Relaxed crystal structures

Cu3Ag17 (P1), relaxed in r2SCAN+rVV10:
{"group": "P1", "cell": {"a": 5.687, "b": 6.331, "c": 9.822, "alpha": 97.32, "beta": 106.75, "gamma": 102.83}, "sites": [["Cu", "1a", 0, 0, 0], ["Cu", "1a", 0.0947, 0.6273, 0.9075], ["Cu", "1a", 0.2798, 0.8089, 0.1858], ["Ag", "1a", 0.0951, 0.6119, 0.3918], ["Ag", "1a", 0.1926, 0.1994, 0.2886], ["Ag", "1a", 0.1935, 0.2227, 0.8044], ["Ag", "1a", 0.2942, 0.8125, 0.7016], ["Ag", "1a", 0.3859, 0.4218, 0.0948], ["Ag", "1a", 0.3947, 0.4124, 0.5958], ["Ag", "1a", 0.4798, 0.0066, 0.0005], ["Ag", "1a", 0.4931, 0.0088, 0.4953], ["Ag", "1a", 0.5909, 0.6153, 0.393], ["Ag", "1a", 0.6006, 0.6187, 0.899], ["Ag", "1a", 0.6907, 0.2084, 0.2963], ["Ag", "1a", 0.7003, 0.2138, 0.8037], ["Ag", "1a", 0.7963, 0.8137, 0.1939], ["Ag", "1a", 0.8045, 0.8166, 0.7074], ["Ag", "1a", 0.8967, 0.4182, 0.6026], ["Ag", "1a", 0.897, 0.409, 0.0942], ["Ag", "1a", 0.996, 0.0135, 0.5]]}

LiCu (P4/nmm), relaxed in r2SCAN+rVV10:
{"group": "P4/nmm", "origin": 2, "cell": {"a": 2.598, "c": 7.983}, "sites": [["Cu", "2c", 0.25, 0.25, 0.1051], ["Li", "2c", 0.25, 0.25, 0.6595]]}

NaCu9 (P4/nmm), relaxed in r2SCAN+rVV10:
{"group": "P4/nmm", "origin": 2, "cell": {"a": 3.518, "c": 22.385}, "sites": [["Cu", "2a", 0.75, 0.25, 0], ["Cu", "2c", 0.25, 0.25, 0.0809], ["Cu", "2c", 0.25, 0.25, 0.9191], ["Cu", "4f", 0.75, 0.25, 0.1618], ["Cu", "2c", 0.25, 0.25, 0.2428], ["Cu", "2c", 0.25, 0.25, 0.7572], ["Cu", "4f", 0.75, 0.25, 0.3227], ["Na", "2c", 0.25, 0.25, 0.4304]]}

Na3Cu26 (P4/mmm), relaxed in r2SCAN+rVV10:
{"group": "P4/mmm", "cell": {"a": 3.532, "c": 32.209}, "sites": [["Cu", "2f", 0, 0.5, 0], ["Cu", "2g", 0, 0, 0.0559], ["Cu", "2h", 0.5, 0.5, 0.0559], ["Cu", "4i", 0, 0.5, 0.1118], ["Cu", "2g", 0, 0, 0.1677], ["Cu", "2h", 0.5, 0.5, 0.1678], ["Cu", "4i", 0, 0.5, 0.2237], ["Cu", "2g", 0, 0, 0.2797], ["Cu", "2h", 0.5, 0.5, 0.2797], ["Cu", "4i", 0, 0.5, 0.335], ["Na", "2g", 0, 0, 0.4093], ["Na", "1d", 0.5, 0.5, 0.5]]}

Na3Cu26 (P4/mmm), relaxed in r2SCAN:
{"group": "P4/mmm", "cell": {"a": 3.553, "c": 32.439}, "sites": [["Cu", "2f", 0, 0.5, 0], ["Cu", "2g", 0, 0, 0.0555], ["Cu", "2h", 0.5, 0.5, 0.0556], ["Cu", "4i", 0, 0.5, 0.1111], ["Cu", "2g", 0, 0, 0.1667], ["Cu", "2h", 0.5, 0.5, 0.1667], ["Cu", "4i", 0, 0.5, 0.2223], ["Cu", "2g", 0, 0, 0.278], ["Cu", "2h", 0.5, 0.5, 0.278], ["Cu", "4i", 0, 0.5, 0.3327], ["Na", "2g", 0, 0, 0.4069], ["Na", "1d", 0.5, 0.5, 0.5]]}

KCu9 (P-31m), relaxed in r2SCAN+rVV10:
{"group": "P-31m", "cell": {"a": 4.281, "c": 10.066}, "sites": [["Cu", "1a", 0, 0, 0], ["Cu", "2c", "1/3", "2/3", 0], ["Cu", "6k", 0.3352, 0, 0.2066], ["K", "1b", 0, 0, 0.5]]}

NaCu9 (P-3), relaxed in r2SCAN+rVV10:
{"group": "P-3", "cell": {"a": 4.328, "c": 27.141}, "sites": [["Cu", "1a", 0, 0, 0], ["Cu", "2d", "1/3", "2/3", 0], ["Cu", "6g", 0.3333, 0.0001, 0.0763], ["Cu", "6g", 0.6665, -0.0002, 0.1525], ["Cu", "2c", 0, 0, 0.2284], ["Cu", "2d", "1/3", "2/3", 0.2288], ["Cu", "2d", "1/3", "2/3", 0.7716], ["Cu", "6g", 0.3332, 0.0028, 0.3046], ["Na", "2d", "1/3", "2/3", 0.3964], ["Na", "1b", 0, 0, 0.5]]}

Na2Cu17 (P4/nmm), relaxed in r2SCAN+rVV10:
{"group": "P4/nmm", "origin": 2, "cell": {"a": 3.539, "c": 42.256}, "sites": [["Cu", "2a", 0.75, 0.25, 0], ["Cu", "2c", 0.25, 0.25, 0.0425], ["Cu", "2c", 0.25, 0.25, 0.9575], ["Cu", "4f", 0.75, 0.25, 0.085], ["Cu", "2c", 0.25, 0.25, 0.1275], ["Cu", "2c", 0.25, 0.25, 0.8725], ["Cu", "4f", 0.75, 0.25, 0.17], ["Cu", "2c", 0.25, 0.25, 0.2125], ["Cu", "2c", 0.25, 0.25, 0.7875], ["Cu", "4f", 0.75, 0.25, 0.2551], ["Cu", "2c", 0.25, 0.25, 0.2976], ["Cu", "2c", 0.25, 0.25, 0.7023], ["Cu", "4f", 0.75, 0.25, 0.3396], ["Na", "2c", 0.25, 0.25, 0.3963], ["Na", "2c", 0.25, 0.25, 0.5338]]}

Na3Cu26 (Cmcm), relaxed in r2SCAN+rVV10:
{"group": "Cmcm", "cell": {"a": 3.549, "b": 127.755, "c": 3.549}, "sites": [["Cu", "4c", 0, 0.007, 0.25], ["Cu", "4c", 0, 0.493, 0.25], ["Cu", "4c", 0, 0.979, 0.25], ["Cu", "4c", 0, 0.521, 0.25], ["Cu", "4c", 0, 0.035, 0.25], ["Cu", "4c", 0, 0.465, 0.25], ["Cu", "4c", 0, 0.951, 0.25], ["Cu", "4c", 0, 0.549, 0.25], ["Cu", "4c", 0, 0.063, 0.25], ["Cu", "4c", 0, 0.437, 0.25], ["Cu", "4c", 0, 0.923, 0.25], ["Cu", "4c", 0, 0.577, 0.25], ["Cu", "4c", 0, 0.091, 0.25], ["Cu", "4c", 0, 0.409, 0.25], ["Cu", "4c", 0, 0.895, 0.25], ["Cu", "4c", 0, 0.605, 0.25], ["Cu", "4c", 0, 0.119, 0.25], ["Cu", "4c", 0, 0.381, 0.25], ["Cu", "4c", 0, 0.867, 0.25], ["Cu", "4c", 0, 0.633, 0.25], ["Cu", "4c", 0, 0.147, 0.25], ["Cu", "4c", 0, 0.353, 0.25], ["Cu", "4c", 0, 0.839, 0.25], ["Cu", "4c", 0, 0.661, 0.25], ["Cu", "4c", 0, 0.1748, 0.25], ["Cu", "4c", 0, 0.3252, 0.25], ["Na", "4c", 0, 0.8064, 0.25], ["Na", "4c", 0, 0.7167, 0.25], ["Na", "4c", 0, 0.7611, 0.25]]}

Na3Cu26 (P21/m), relaxed in r2SCAN+rVV10:
{"group": "P2_1/m", "cell": {"a": 4.349, "b": 5.022, "c": 36.154, "beta": 89.64}, "sites": [["Cu", "2e", 0.0001, 0.25, 0], ["Cu", "2b", 0.5, 0, 0], ["Cu", "2e", 0.3305, 0.25, 0.057], ["Cu", "2e", 0.6696, 0.25, 0.943], ["Cu", "4f", 0.8304, 0, 0.057], ["Cu", "2e", 0.6616, 0.25, 0.114], ["Cu", "2e", 0.3384, 0.25, 0.886], ["Cu", "4f", 0.1615, 0, 0.114], ["Cu", "2e", -0.0073, 0.25, 0.171], ["Cu", "2e", 0.0073, 0.25, 0.829], ["Cu", "4f", 0.4928, -0.0001, 0.171], ["Cu", "2e", 0.3238, 0.25, 0.2279], ["Cu", "2e", 0.6762, 0.25, 0.772], ["Cu", "4f", 0.8237, 0, 0.228], ["Cu", "2e", 0.6539, 0.25, 0.2849], ["Cu", "2e", 0.345, 0.25, 0.715], ["Cu", "4f", 0.155, 0.0006, 0.2848], ["Cu", "2e", -0.0201, 0.25, 0.3418], ["Cu", "2e", 0.0091, 0.25, 0.6585], ["Cu", "4f", 0.4853, 0, 0.3421], ["Na", "2e", 0.2485, 0.25, 0.4125], ["Na", "2e", 0.2625, 0.25, 0.5875], ["Na", "2e", 0.7507, 0.25, 0.4999]]}
